Relaxed surfaces of GaCl3 (Cmce)

Miller indices refer to the conventional cell with roughly a = 15.9 Å, b = 5.2 Å, c = 10.3 Å. A slab's termination, or an adsorbate's site, needn't be the most stable one. Unless it was free, the lattice is the bulk crystal's, which may come from another functional.

A (100) slab (24 Cl and 8 Ga atoms), relaxed in r2SCAN+rVV10:
32
Lattice="5.2222 0 0 0 10.4163 0 0 0 27.0911" pbc="T T F"
Cl 3.908 1.334 7.002
Cl 1.297 3.874 7.002
Cl 3.925 6.542 7.002
Cl 1.314 9.082 7.002
Ga 2.611 0 8.001
Ga 0 5.208 8.001
Cl 1.45 1.172 9.621
Cl 4.061 4.037 9.621
Cl 1.161 6.38 9.621
Cl 3.772 9.245 9.621
Ga 2.611 0 11.241
Ga 0 5.208 11.241
Cl 3.92 1.346 12.212
Cl 1.309 3.862 12.212
Cl 3.914 6.554 12.212
Cl 1.302 9.071 12.212
Cl 1.309 1.346 14.879
Cl 3.92 3.862 14.879
Cl 1.302 6.554 14.879
Cl 3.914 9.071 14.879
Ga 0 0 15.85
Ga 2.611 5.208 15.85
Cl 4.061 1.172 17.47
Cl 1.45 4.037 17.47
Cl 3.772 6.38 17.47
Cl 1.161 9.245 17.47
Ga 0 0 19.09
Ga 2.611 5.208 19.09
Cl 1.297 1.334 20.089
Cl 3.908 3.874 20.089
Cl 1.314 6.542 20.089
Cl 3.925 9.082 20.089

A (001) slab (24 Cl and 8 Ga atoms), relaxed in r2SCAN+rVV10:
32
Lattice="5.2222 0 0 2.6111 7.9195 0 0 0 32.2709" pbc="T T F"
Cl 1.336 2.593 7.009
Cl 3.947 5.326 7.009
Cl 3.797 0 7.241
Ga 2.611 1.623 8.383
Ga 5.222 6.296 8.383
Cl 1.449 0 9.554
Cl 3.909 2.615 9.724
Cl 6.52 5.304 9.724
Cl 1.303 2.605 12.222
Cl 3.915 5.314 12.222
Cl 4.055 0 12.386
Ga 5.213 1.625 13.556
Ga 2.602 6.294 13.556
Cl 1.149 0 14.727
Cl 3.902 2.607 14.89
Cl 6.513 5.313 14.89
Cl 1.291 2.607 17.381
Cl 3.902 5.313 17.381
Cl 3.76 0 17.544
Ga 2.602 1.625 18.714
Ga 5.213 6.294 18.714
Cl 1.444 0 19.885
Cl 3.915 2.605 20.049
Cl 6.526 5.314 20.049
Cl 1.298 2.615 22.547
Cl 3.909 5.304 22.547
Cl 4.06 0 22.717
Ga 5.222 1.623 23.887
Ga 2.611 6.296 23.887
Cl 1.186 0 25.03
Cl 3.947 2.593 25.262
Cl 6.558 5.326 25.262

A (401) slab (36 Cl and 12 Ga atoms), relaxed in r2SCAN+rVV10:
48
Lattice="5.2222 0 0 2.6111 22.2872 0 0 0 29.0451" pbc="T T F"
Cl 1.267 0.21 7.006
Cl 6.543 19.994 8.002
Ga 2.614 21.606 8.439
Cl 3.925 17.685 8.932
Cl 4.039 0.993 9.505
Cl 6.531 15.215 9.869
Ga 5.231 16.81 10.341
Cl 3.776 21.133 10.379
Cl 3.919 12.88 10.725
Ga 5.224 0.542 11.437
Cl 6.393 18.478 11.438
Cl 1.312 10.396 11.633
Cl 1.277 2.182 11.808
Ga 2.613 11.986 12.121
Cl 4.071 16.293 12.273
Cl 3.925 8.027 12.475
Cl 6.532 21.945 12.848
Cl 6.678 13.642 13.244
Cl 1.301 5.538 13.39
Ga 5.225 17.973 13.37
Cl 3.912 19.578 13.775
Ga 5.226 7.132 13.877
Cl 3.772 11.443 14.048
Cl 3.916 3.163 14.278
Cl 6.527 17.07 14.768
Cl 1.16 8.79 14.997
Ga 2.615 13.101 15.169
Cl 1.301 0.655 15.271
Ga 2.614 2.26 15.675
Cl 3.912 14.695 15.655
Cl 4.067 6.591 15.801
Cl 6.532 20.575 16.197
Cl 6.536 12.206 16.57
Cl 1.46 3.94 16.772
Ga 5.224 8.247 16.924
Cl 3.889 18.051 17.237
Cl 3.923 9.837 17.412
Cl 3.782 1.755 17.607
Ga 2.613 19.691 17.608
Cl 1.308 7.353 18.32
Ga 2.619 3.423 18.705
Cl 3.776 21.387 18.666
Cl 3.92 5.018 19.176
Cl 6.65 19.24 19.54
Cl 1.314 2.548 20.113
Ga 2.614 20.914 20.607
Cl 3.931 0.239 21.043
Cl 3.878 20.023 22.04

A (203) slab (48 Cl and 16 Ga atoms), relaxed in r2SCAN+rVV10:
64
Lattice="5.2222 0 0 2.6111 25.9416 0 0 0 29.649" pbc="T T F"
Cl 3.87 24.144 7.056
Cl 4.032 0.509 8.305
Cl 6.573 14.838 8.549
Ga 2.607 24.51 8.706
Cl 1.277 2.961 9.123
Cl 6.537 23.045 9.51
Cl 3.802 17.126 9.822
Ga 5.219 1.535 10.006
Cl 3.891 5.399 10.16
Ga 2.617 15.181 10.201
Cl 3.768 25.518 10.427
Cl 6.557 19.574 10.669
Cl 3.903 13.701 10.989
Cl 1.432 7.69 11.378
Ga 2.614 18.135 11.532
Cl 3.917 1.887 11.632
Ga 2.615 5.749 11.805
Cl 3.919 22.036 11.791
Cl 6.68 16.171 11.936
Cl 3.892 10.166 12.176
Cl 1.314 4.32 12.663
Cl 6.388 24.344 13.02
Ga 2.62 8.736 13.066
Cl 3.92 18.482 13.157
Cl 1.304 12.662 13.274
Ga 5.231 22.38 13.412
Cl 3.781 6.784 13.511
Cl 1.299 0.836 13.925
Cl 6.54 20.935 14.227
Cl 4.069 14.982 14.501
Cl 1.316 9.113 14.685
Ga 5.221 25.342 14.752
Ga 5.221 13.015 14.897
Cl 3.927 3.302 14.964
Cl 4.069 23.375 15.148
Cl 6.54 17.421 15.422
Cl 3.91 11.579 15.724
Cl 1.17 5.631 16.137
Ga 5.231 15.977 16.237
Cl 6.526 25.694 16.375
Cl 3.92 19.875 16.492
Ga 5.231 3.679 16.583
Cl 6.388 14.013 16.629
Cl 3.925 8.095 16.986
Cl 1.281 2.249 17.473
Cl 6.68 22.186 17.713
Ga 5.226 6.666 17.844
Cl 3.919 16.32 17.858
Cl 1.306 10.528 18.017
Ga 2.614 20.222 18.116
Cl 4.043 4.725 18.271
Cl 3.903 24.656 18.66
Cl 6.557 18.783 18.98
Cl 3.768 12.839 19.222
Ga 2.617 23.176 19.448
Cl 1.28 7.016 19.489
Ga 2.608 10.88 19.643
Cl 3.802 21.231 19.827
Cl 6.537 15.312 20.139
Cl 3.888 9.454 20.526
Ga 2.607 13.847 20.943
Cl 6.573 23.519 21.1
Cl 1.421 11.906 21.344
Cl 3.87 14.212 22.593

A (201) slab (24 Cl and 8 Ga atoms), relaxed in r2SCAN+rVV10:
32
Lattice="5.2222 0 0 2.6111 13.085 0 0 0 29.199" pbc="T T F"
Cl 3.878 12.573 7.001
Cl 6.545 10.426 8.636
Ga 2.617 12.097 8.624
Cl 4.044 0.91 9.204
Cl 3.929 8.424 10.159
Cl 3.78 12.157 10.619
Cl 1.28 2.671 11.11
Ga 5.231 0.988 11.19
Cl 1.303 6.307 11.755
Ga 5.23 7.976 11.76
Cl 6.389 9.882 12.354
Cl 3.924 0.515 12.784
Cl 3.919 4.294 13.258
Cl 4.068 8.011 13.757
Cl 3.917 11.585 14.311
Ga 5.223 9.925 14.354
Ga 2.612 3.807 14.845
Cl 1.306 2.147 14.888
Cl 1.457 5.721 15.442
Cl 6.53 9.439 15.941
Cl 3.924 0.132 16.415
Cl 3.778 3.85 16.845
Ga 2.619 5.757 17.439
Cl 3.915 7.425 17.444
Ga 2.619 12.744 18.009
Cl 3.891 11.061 18.089
Cl 1.169 1.576 18.58
Cl 1.317 5.308 19.04
Cl 6.655 12.822 19.995
Ga 5.228 1.636 20.575
Cl 3.934 3.307 20.563
Cl 1.267 1.159 22.198

A (111) slab (36 Cl and 12 Ga atoms), relaxed in r2SCAN+rVV10:
48
Lattice="8.3389 0 0 1.6352 11.5368 0 0 0 27.8084" pbc="T T F"
Cl 8.692 7.78 7.041
Cl 2.045 1.612 7.927
Cl 7.917 4.223 8.115
Cl 5.377 6.969 8.514
Ga 8.46 2.374 8.97
Ga 9.26 8.176 9.029
Cl 2.836 9.476 9.013
Cl 7.135 0.735 9.152
Cl 4.548 3.532 9.634
Ga 3.199 1.935 9.913
Cl 2.097 6.394 9.91
Ga 4.007 7.704 9.934
Cl 7.939 8.955 10.488
Cl 3.716 0.032 10.669
Cl 1.275 2.713 10.939
Cl 7.093 5.443 11.473
Cl 4.497 8.22 11.926
Cl 1.997 10.931 12.417
Cl 6.286 2.075 12.581
Cl 3.697 4.733 12.941
Ga 6.796 0.214 13.443
Ga 7.614 5.991 13.446
Cl 1.184 7.298 13.415
Cl 7.084 10.152 13.75
Cl 2.89 1.385 14.059
Cl 8.79 4.239 14.394
Ga 2.36 5.546 14.363
Ga 3.178 11.323 14.365
Cl 6.278 6.804 14.867
Cl 3.688 9.462 15.228
Cl 7.977 0.606 15.392
Cl 5.477 3.316 15.883
Cl 2.881 6.094 16.335
Cl 8.699 8.824 16.87
Cl 6.258 11.505 17.139
Cl 2.035 2.582 17.32
Ga 5.967 3.833 17.875
Cl 7.877 5.142 17.898
Ga 6.775 9.601 17.896
Cl 5.426 8.004 18.174
Cl 2.839 10.802 18.656
Cl 7.138 2.06 18.795
Ga 0.714 3.36 18.779
Ga 1.514 9.162 18.839
Cl 4.597 4.567 19.295
Cl 2.057 7.314 19.694
Cl 7.929 9.925 19.881
Cl 1.282 3.757 20.767

A (302) slab (72 Cl and 24 Ga atoms), relaxed in r2SCAN+rVV10:
96
Lattice="5.2222 0 0 0 44.4972 0 0 0 28.81" pbc="T T F"
Cl 3.872 19.346 7.029
Cl 3.962 41.595 7.029
Ga 2.606 19.107 8.699
Ga 0.005 41.356 8.699
Cl 1.265 6.468 8.877
Cl 1.314 17.453 8.941
Cl 1.347 28.717 8.877
Cl 1.297 39.702 8.941
Cl 1.419 21.066 9.002
Cl 1.192 43.315 9.002
Ga 5.218 6.19 10.538
Ga 2.616 28.438 10.538
Cl 3.95 0.834 10.629
Cl 3.883 23.083 10.629
Cl 3.937 4.521 10.738
Cl 3.915 15.712 10.723
Cl 3.765 19.453 10.667
Cl 3.897 26.77 10.738
Cl 3.918 37.96 10.723
Cl 4.068 41.701 10.667
Cl 4.023 8.134 10.887
Cl 3.81 30.383 10.887
Ga 2.605 21.435 10.952
Ga 0.006 43.683 10.952
Ga 5.222 15.488 12.366
Ga 2.612 37.736 12.366
Cl 1.311 2.738 12.506
Cl 1.151 6.492 12.516
Cl 1.284 10.12 12.51
Cl 1.3 24.987 12.506
Cl 1.46 28.74 12.516
Cl 1.327 32.369 12.51
Cl 1.297 13.836 12.581
Cl 1.302 21.2 12.599
Cl 1.314 36.084 12.581
Cl 1.31 43.449 12.599
Cl 1.159 17.459 12.691
Cl 1.452 39.708 12.691
Ga 0.002 8.476 12.835
Ga 2.609 30.725 12.835
Ga 2.618 2.487 14.146
Ga 5.215 24.735 14.146
Cl 3.904 12.035 14.322
Cl 4.064 15.799 14.343
Cl 3.93 34.284 14.322
Cl 3.769 38.048 14.343
Cl 3.932 0.855 14.423
Cl 3.902 19.413 14.387
Cl 3.902 23.104 14.423
Cl 3.932 41.661 14.387
Cl 3.769 4.469 14.467
Cl 3.93 8.233 14.488
Cl 4.064 26.718 14.467
Cl 3.904 30.482 14.488
Ga 5.215 17.781 14.664
Ga 2.618 40.03 14.664
Ga 2.609 11.792 15.975
Ga 0.002 34.041 15.975
Cl 1.452 2.809 16.119
Cl 1.159 25.058 16.119
Cl 1.314 6.432 16.229
Cl 1.302 21.316 16.211
Cl 1.297 28.681 16.229
Cl 1.31 43.565 16.211
Cl 1.327 10.148 16.3
Cl 1.46 13.776 16.294
Cl 1.3 17.53 16.304
Cl 1.284 32.397 16.3
Cl 1.151 36.025 16.294
Cl 1.311 39.779 16.304
Ga 2.612 4.78 16.444
Ga 5.222 27.029 16.444
Cl 3.81 12.134 17.923
Ga 2.605 21.082 17.858
Cl 4.023 34.382 17.923
Ga 0.006 43.33 17.858
Cl 4.068 0.815 18.143
Cl 3.918 4.557 18.087
Cl 3.897 15.747 18.072
Cl 3.765 23.064 18.143
Cl 3.915 26.805 18.087
Cl 3.937 37.995 18.072
Cl 3.883 19.434 18.181
Cl 3.95 41.683 18.181
Ga 2.616 14.078 18.272
Ga 5.218 36.327 18.272
Cl 1.419 21.45 19.808
Cl 1.192 43.699 19.808
Cl 1.297 2.815 19.869
Cl 1.347 13.8 19.933
Cl 1.314 25.063 19.869
Cl 1.265 36.048 19.933
Ga 0.005 1.161 20.111
Ga 2.606 23.41 20.111
Cl 3.962 0.922 21.781
Cl 3.872 23.17 21.781

A (101) slab (36 Cl and 12 Ga atoms), relaxed in r2SCAN+rVV10:
48
Lattice="5.2222 0 0 0 18.9572 0 0 0 27.7788" pbc="T T F"
Cl 1.285 4.323 7.01
Cl 3.937 13.802 7.01
Cl 4.057 6.39 8.625
Cl 1.166 15.869 8.625
Ga 0.02 4.409 8.696
Ga 5.202 13.887 8.696
Cl 3.954 2.828 9.248
Cl 1.268 12.306 9.248
Cl 1.299 8.675 9.847
Cl 3.923 18.153 9.847
Ga 0.02 7.118 10.473
Ga 5.202 16.596 10.473
Cl 1.181 5.117 10.562
Cl 4.041 14.595 10.562
Cl 1.307 1.435 11.332
Cl 3.916 10.913 11.332
Cl 3.937 7.197 12.133
Cl 1.285 16.676 12.133
Cl 3.773 3.51 12.917
Cl 1.449 12.989 12.917
Ga 2.614 1.509 12.99
Ga 2.609 10.988 12.99
Cl 1.303 9.432 13.572
Cl 3.919 18.911 13.572
Cl 1.303 5.77 14.206
Cl 3.919 15.249 14.206
Ga 2.609 4.214 14.789
Ga 2.614 13.693 14.789
Cl 1.449 2.213 14.861
Cl 3.773 11.692 14.861
Cl 3.937 8.005 15.646
Cl 1.285 17.484 15.646
Cl 3.916 4.289 16.447
Cl 1.307 13.767 16.447
Cl 4.041 0.607 17.217
Cl 1.181 10.085 17.217
Ga 0.02 8.084 17.306
Ga 5.202 17.563 17.306
Cl 1.299 6.527 17.931
Cl 3.923 16.006 17.931
Cl 1.268 2.896 18.531
Cl 3.954 12.374 18.531
Ga 5.202 1.315 19.083
Ga 0.02 10.793 19.083
Cl 4.057 8.812 19.154
Cl 1.166 18.29 19.154
Cl 3.937 1.4 20.769
Cl 1.285 10.879 20.769

A (110) slab (36 Cl and 12 Ga atoms), relaxed in r2SCAN+rVV10:
48
Lattice="8.3389 0 0 0 10.4163 0 0 0 30.4913" pbc="T T F"
Cl 6.247 1.257 6.985
Cl 0.405 9.269 7.951
Ga 6.816 10.402 8.563
Cl 2.919 1.326 8.664
Cl 5.459 3.964 9.457
Cl 5.508 9.002 9.464
Ga 1.559 0.015 9.593
Cl 7.975 1.164 10.173
Cl 7.905 6.395 10.475
Cl 2.09 3.913 11.111
Ga 5.995 5.226 11.058
Cl 2.066 9.045 11.107
Cl 4.651 1.334 11.941
Cl 4.658 6.563 12.004
Ga 0.739 5.211 12.079
Cl 7.169 4.029 12.647
Cl 7.072 9.242 12.91
Ga 5.166 -0.001 13.496
Cl 1.251 1.34 13.573
Cl 1.24 6.55 13.636
Cl 3.821 3.871 14.427
Cl 3.823 9.079 14.431
Ga 8.252 0.001 14.513
Cl 6.345 1.173 15.102
Cl 6.244 6.382 15.389
Ga 4.338 5.21 15.978
Cl 0.428 3.871 16.06
Cl 0.43 9.079 16.064
Cl 3.01 1.342 16.856
Cl 3 6.549 16.918
Ga 7.423 5.207 16.995
Cl 5.517 4.033 17.582
Cl 5.421 9.238 17.844
Ga 3.512 0.003 18.412
Cl 7.932 1.355 18.487
Cl 7.939 6.542 18.551
Ga 6.595 0.018 19.434
Cl 2.185 3.836 19.384
Cl 2.161 9.121 19.38
Cl 4.684 1.187 20.017
Cl 4.615 6.372 20.318
Ga 2.692 5.223 20.898
Cl 7.081 3.794 21.028
Cl 7.131 9.172 21.035
Cl 1.332 6.534 21.828
Ga 5.773 5.194 21.928
Cl 3.846 4.061 22.54
Cl 6.343 6.465 23.506

A (112) slab (36 Cl and 12 Ga atoms), relaxed in r2SCAN+rVV10 with the first 21 atoms held:
48
Lattice="8.3389 0 0 3.2704 14.3836 0 0 0 26.9778" pbc="T T F"
Cl 5.452 2.513 11.543
Cl 6.258 6.16 11.638
Cl 7.075 9.681 11.568
Cl 7.904 13.375 11.613
Ga 8.419 11.317 11.812
Ga 3.19 10.61 12.555
Cl 2.081 1.384 12.729
Cl 2.887 5.03 12.825
Cl 3.705 8.552 12.754
Cl 4.534 12.246 12.8
Ga 5.966 2.415 13.608
Cl 9.608 11.055 13.806
Cl 7.155 0.437 13.968
Cl 7.888 3.686 13.991
Cl 8.705 7.452 14.153
Ga 0.737 1.708 14.351
Cl 7.087 13.477 15.134
Cl 4.623 2.739 15.23
Cl 5.44 6.261 15.159
Cl 6.269 9.955 15.205
Ga 6.784 7.897 15.404
Cl 3.661 14.341 7.03
Cl 6.257 2.369 8.001
Cl 7.086 6.075 8.02
Cl 8.775 13.102 7.956
Ga 6.81 0.352 8.266
Ga 4.821 14.028 9.009
Cl 5.314 11.977 9.146
Cl 2.917 1.236 9.219
Cl 3.712 4.882 9.18
Ga 7.617 5.857 10.045
Cl 7.981 0.094 10.238
Cl 8.796 3.898 10.372
Cl 9.521 7.109 10.46
Cl 10.335 10.877 10.59
Ga 2.366 5.144 10.777
Ga 9.87 7.185 16.115
Cl 3.681 12.319 16.272
Cl 1.252 1.598 16.393
Cl 2.056 5.166 16.407
Cl 2.861 8.798 16.441
Ga 7.601 13.354 17.179
Cl 7.952 7.617 17.368
Cl 8.764 11.379 17.502
Cl 6.251 0.203 17.573
Ga 10.683 12.614 17.883
Cl 6.259 13.648 18.775
Cl 2.9 12.405 19.903

A (010) slab (48 Cl and 16 Ga atoms), relaxed in r2SCAN+rVV10:
64
Lattice="10.4163 0 0 0 15.839 0 0 0 24.4207" pbc="T T F"
Cl 1.26 2.663 7.002
Cl 3.949 5.256 7.002
Cl 3.949 10.583 7.002
Cl 1.26 13.176 7.002
Cl 9.257 0 7.112
Cl 6.368 7.92 7.112
Ga 10.399 1.623 8.311
Ga 5.225 6.297 8.311
Ga 5.225 9.542 8.311
Ga 10.399 14.216 8.311
Cl 1.158 0 9.459
Cl 4.051 7.92 9.459
Cl 3.938 2.612 9.577
Cl 8.997 2.568 9.582
Cl 1.27 5.308 9.577
Cl 6.627 5.351 9.582
Cl 1.27 10.531 9.577
Cl 6.627 10.488 9.582
Cl 3.938 13.227 9.577
Cl 8.997 13.271 9.582
Cl 6.398 0 9.798
Cl 9.226 7.92 9.798
Ga 5.211 1.626 10.939
Ga 10.413 6.294 10.939
Ga 10.413 9.545 10.939
Ga 5.211 14.213 10.939
Cl 4.013 0 12.068
Cl 1.323 2.596 12.145
Cl 3.885 5.323 12.145
Cl 1.195 7.92 12.068
Cl 3.885 10.516 12.145
Cl 1.323 13.243 12.145
Cl 6.532 2.596 12.275
Cl 9.093 5.323 12.275
Cl 9.093 10.516 12.275
Cl 6.532 13.243 12.275
Cl 9.221 0 12.352
Cl 6.403 7.92 12.352
Ga 0.003 1.626 13.482
Ga 5.205 6.294 13.482
Ga 5.205 9.545 13.482
Ga 0.003 14.213 13.482
Cl 1.19 0 14.623
Cl 4.018 7.92 14.623
Cl 3.789 2.568 14.838
Cl 9.146 2.612 14.844
Cl 6.479 5.308 14.844
Cl 1.419 5.351 14.838
Cl 1.419 10.488 14.838
Cl 6.479 10.531 14.844
Cl 9.146 13.227 14.844
Cl 3.789 13.271 14.838
Cl 6.366 0 14.962
Cl 9.259 7.92 14.962
Ga 5.191 1.623 16.11
Ga 0.017 6.297 16.11
Ga 0.017 9.542 16.11
Ga 5.191 14.216 16.11
Cl 4.048 0 17.309
Cl 1.16 7.92 17.309
Cl 6.468 2.663 17.419
Cl 9.157 5.256 17.419
Cl 9.157 10.583 17.419
Cl 6.468 13.176 17.419

A (012) slab (72 Cl and 24 Ga atoms), relaxed in r2SCAN+rVV10:
96
Lattice="14.7508 0 0 0 15.839 0 0 0 26.9449" pbc="T T F"
Cl 3.781 0 7.228
Cl 11.294 5.253 7.159
Cl 11.294 10.586 7.159
Cl 1.834 2.579 8.766
Cl 1.834 13.26 8.766
Ga 3.715 1.622 8.88
Cl 5.558 2.646 8.869
Cl 9.299 2.628 8.902
Cl 9.527 7.92 8.865
Cl 5.558 13.193 8.869
Cl 9.299 13.211 8.902
Ga 3.715 14.217 8.88
Ga 11.17 6.295 8.984
Cl 12.816 7.92 9.04
Ga 11.17 9.544 8.984
Cl 1.864 7.92 9.076
Cl 3.715 0 10.524
Cl 7.589 0 10.705
Cl 3.735 5.316 10.682
Cl 7.375 5.312 10.681
Cl 14.746 5.316 10.687
Ga 1.87 6.295 10.731
Ga 1.87 9.544 10.731
Cl 3.735 10.524 10.682
Cl 7.375 10.527 10.681
Cl 14.746 10.523 10.687
Cl 10.883 0 10.782
Ga 9.233 1.626 10.753
Ga 9.233 14.213 10.753
Cl 0.01 0 10.853
Cl 11.105 5.35 10.873
Cl 11.105 10.489 10.873
Cl 1.875 7.92 12.374
Ga 0.012 1.624 12.504
Cl 1.883 2.604 12.519
Cl 5.502 2.605 12.522
Cl 12.894 2.61 12.457
Ga 7.385 6.294 12.549
Cl 5.74 7.92 12.535
Ga 7.385 9.545 12.549
Cl 1.883 13.235 12.519
Cl 5.502 13.234 12.522
Cl 12.894 13.229 12.457
Ga 0.012 14.215 12.504
Cl 9.232 2.592 12.635
Cl 9.032 7.92 12.575
Cl 9.232 13.247 12.635
Cl 12.899 7.92 12.798
Cl 0.003 0 14.147
Cl 3.67 5.327 14.31
Cl 3.67 10.512 14.31
Cl 3.87 0 14.37
Cl 7.162 0 14.41
Ga 5.517 1.626 14.396
Cl 7.4 5.314 14.423
Cl 11.019 5.316 14.426
Ga 12.89 6.295 14.441
Ga 12.89 9.544 14.441
Cl 7.4 10.525 14.423
Cl 11.019 10.523 14.426
Ga 5.517 14.213 14.396
Cl 0.008 5.31 14.488
Cl 0.008 10.529 14.488
Cl 11.027 0 14.571
Cl 1.797 2.569 16.072
Cl 12.892 7.92 16.091
Cl 1.797 13.27 16.072
Ga 11.032 1.625 16.214
Ga 3.668 6.293 16.192
Cl 2.019 7.92 16.163
Cl 5.312 7.92 16.24
Ga 3.668 9.546 16.192
Ga 11.032 14.214 16.214
Cl 5.527 2.608 16.264
Cl 9.167 2.604 16.263
Cl 12.907 2.603 16.258
Cl 5.527 13.231 16.264
Cl 9.167 13.235 16.263
Cl 12.907 13.236 16.258
Cl 9.187 7.92 16.421
Cl 0.086 0 17.905
Cl 11.038 0 17.869
Ga 1.732 1.624 17.961
Cl 3.603 5.292 18.043
Cl 3.603 10.548 18.043
Ga 1.732 14.215 17.961
Cl 3.375 0 18.08
Cl 7.344 5.273 18.076
Ga 9.187 6.297 18.065
Ga 9.187 9.542 18.065
Cl 7.344 10.566 18.076
Cl 11.068 5.34 18.179
Cl 11.068 10.499 18.179
Cl 9.121 7.92 19.717
Cl 1.607 2.667 19.786
Cl 1.607 13.172 19.786

A (311) slab (48 Cl and 16 Ga atoms), relaxed in r2SCAN+rVV10:
64
Lattice="11.1391 0 0 3.6724 11.0582 0 0 0 30.5788" pbc="T T F"
Cl 8.187 7.866 7.006
Cl 6.403 4.663 7.887
Cl 4.664 1.502 8.744
Cl 8.241 1.733 8.904
Ga 6.237 2.888 9.011
Ga 8.041 8.448 9.024
Cl 10.025 9.422 9.701
Cl 6.426 9.605 9.753
Cl 8.408 6.645 10.421
Cl 4.592 6.448 10.503
Cl 12.019 6.519 10.463
Ga 10.369 7.64 11.14
Ga 8.542 2.138 11.167
Cl 6.561 3.33 11.253
Cl 2.765 3.41 11.373
Cl 10.168 3.461 11.382
Cl 0.915 0.29 12.246
Cl 8.315 0.296 12.178
Cl 4.51 0.411 12.393
Ga 2.542 1.621 12.474
Ga 4.376 7.154 12.481
Cl 10.113 8.352 13.115
Cl 13.907 8.354 13.148
Cl 6.348 8.141 13.177
Cl 4.701 5.389 13.937
Cl 8.288 5.196 13.961
Cl 12.051 5.203 13.971
Ga 4.838 0.859 14.636
Ga 6.673 6.38 14.638
Cl 2.867 2.073 14.716
Cl 6.454 2.203 14.857
Cl 10.208 2.191 14.868
Cl 8.276 10.114 15.711
Cl 12.03 10.102 15.721
Ga 9.973 0.387 15.943
Ga 11.811 5.925 15.941
Cl 4.477 10.232 15.863
Cl 2.644 6.916 16.642
Cl 6.432 7.102 16.608
Cl 10.196 7.109 16.618
Cl 4.576 3.951 17.431
Cl 12.136 4.163 17.401
Cl 8.37 3.953 17.464
Ga 2.969 5.151 18.098
Ga 4.803 10.684 18.105
Cl 10.301 0.836 18.185
Cl 2.758 0.957 18.333
Cl 6.496 0.951 18.401
Cl 8.315 8.844 19.197
Cl 4.579 8.895 19.206
Cl 11.923 8.975 19.326
Ga 8.114 4.665 19.439
Ga 9.942 10.167 19.412
Cl 6.465 5.786 20.116
Cl 2.752 5.857 20.076
Cl 10.076 5.66 20.158
Cl 0.918 2.7 20.826
Cl 8.459 2.883 20.878
Ga 10.443 3.857 21.555
Ga 12.246 9.417 21.568
Cl 10.243 10.571 21.675
Cl 13.819 10.803 21.835
Cl 12.081 7.641 22.692
Cl 10.297 4.438 23.572

A (310) slab (36 Cl and 12 Ga atoms), relaxed in r2SCAN+rVV10:
48
Lattice="10.4163 0 0 0 11.1391 0 0 0 28.7832" pbc="T T F"
Cl 1.25 1.058 6.965
Ga 10.404 1.152 8.645
Cl 3.957 2.775 8.834
Cl 8.987 2.7 8.914
Cl 9.305 10.27 8.91
Ga 5.219 2.975 10.511
Cl 1.188 0.799 10.584
Cl 1.315 4.576 10.672
Cl 1.348 8.324 10.662
Cl 6.377 1.002 10.833
Cl 6.546 4.602 10.762
Ga 0.039 9.956 10.9
Ga 10.409 4.809 12.303
Cl 4.019 2.633 12.455
Cl 3.89 6.438 12.545
Cl 9.064 6.425 12.524
Cl 3.896 10.169 12.533
Cl 9.064 10.184 12.476
Cl 9.244 2.839 12.649
Ga 5.197 0.669 12.796
Ga 5.214 6.658 14.175
Cl 1.169 4.496 14.266
Cl 1.354 0.91 14.385
Cl 6.54 0.915 14.408
Cl 1.332 8.266 14.375
Cl 6.562 8.271 14.398
Cl 6.377 4.685 14.517
Ga 0.006 2.523 14.609
Ga 10.405 8.512 15.987
Cl 4.035 6.342 16.134
Cl 9.098 2.743 16.238
Cl 3.856 2.756 16.26
Cl 9.227 6.548 16.329
Cl 3.856 10.136 16.307
Cl 9.104 10.151 16.251
Ga 5.201 4.372 16.48
Ga 5.247 10.365 17.884
Cl 1.337 4.579 18.022
Cl 1.169 8.179 17.95
Cl 6.556 0.857 18.121
Cl 6.523 4.605 18.111
Cl 6.396 8.382 18.199
Ga 0.011 6.206 18.273
Cl 9.166 6.406 19.949
Cl 3.779 6.481 19.869
Cl 4.097 10.05 19.874
Ga 5.196 8.029 20.138
Cl 6.458 8.123 21.818

A (312) slab (48 Cl and 16 Ga atoms), relaxed in r2SCAN+rVV10 with the first 32 atoms held:
64
Lattice="11.1391 0 0 -3.7943 12.7922 0 0 0 29.109" pbc="T T F"
Ga 0.672 5.987 12.105
Ga -2.63 12.124 12.469
Cl 10.316 0.482 12.897
Cl 2.791 0.58 13.048
Cl 4.627 3.695 12.989
Cl 8.374 3.675 13.016
Cl 1.013 3.871 13.033
Cl -2.865 10.076 13.01
Cl 0.882 10.057 13.037
Cl 6.538 0.561 13.076
Cl 2.659 6.766 13.053
Cl -0.954 6.942 13.097
Cl 6.437 6.961 13.069
Cl 4.496 10.155 13.189
Ga 2.508 11.305 13.617
Ga 3 4.65 13.98
Ga 8.139 3.832 15.129
Ga 4.836 9.969 15.492
Cl 2.849 11.118 15.92
Cl 0.954 1.54 16.012
Cl 4.702 1.52 16.04
Cl 4.601 7.921 16.033
Cl 8.48 1.716 16.056
Cl -1.013 4.611 16.076
Cl 2.765 4.806 16.093
Cl 6.512 4.787 16.12
Cl 8.349 7.901 16.061
Cl -0.929 11.198 16.099
Cl 6.463 11.217 16.072
Cl 0.823 8 16.212
Ga -1.164 9.15 16.64
Ga -0.672 2.495 17.004
Cl 0.982 1.481 7.04
Cl 2.621 4.81 7.022
Cl 4.514 8.135 7.046
Cl 4.55 1.776 7.211
Ga 2.52 2.797 7.642
Ga 4.356 8.159 9.145
Ga 4.851 1.514 9.493
Cl 2.878 2.648 9.917
Cl 0.829 12.257 9.947
Cl 0.894 5.855 10.013
Cl 8.326 5.925 10.004
Cl 4.72 6.049 10.009
Cl 4.626 12.232 9.96
Cl 6.489 2.714 10.066
Cl 10.228 2.7 10.061
Cl 6.332 8.922 10.072
Cl 2.738 9.084 10.145
Cl -2.954 12.327 10.201
Ga 10.001 0.678 10.622
Ga 6.682 6.816 10.973
Ga 4.477 1.668 18.135
Ga 1.154 7.823 18.479
Cl -0.841 8.941 18.911
Cl 4.617 12.153 18.952
Cl 1.011 12.351 19.039
Cl 6.461 2.408 19.071
Cl 2.869 2.61 19.115
Cl 10.259 2.615 19.097
Cl 0.955 5.82 19.101
Cl 2.735 9.071 19.119
Ga 6.797 0.298 19.946
Cl 6.654 0.356 22.045
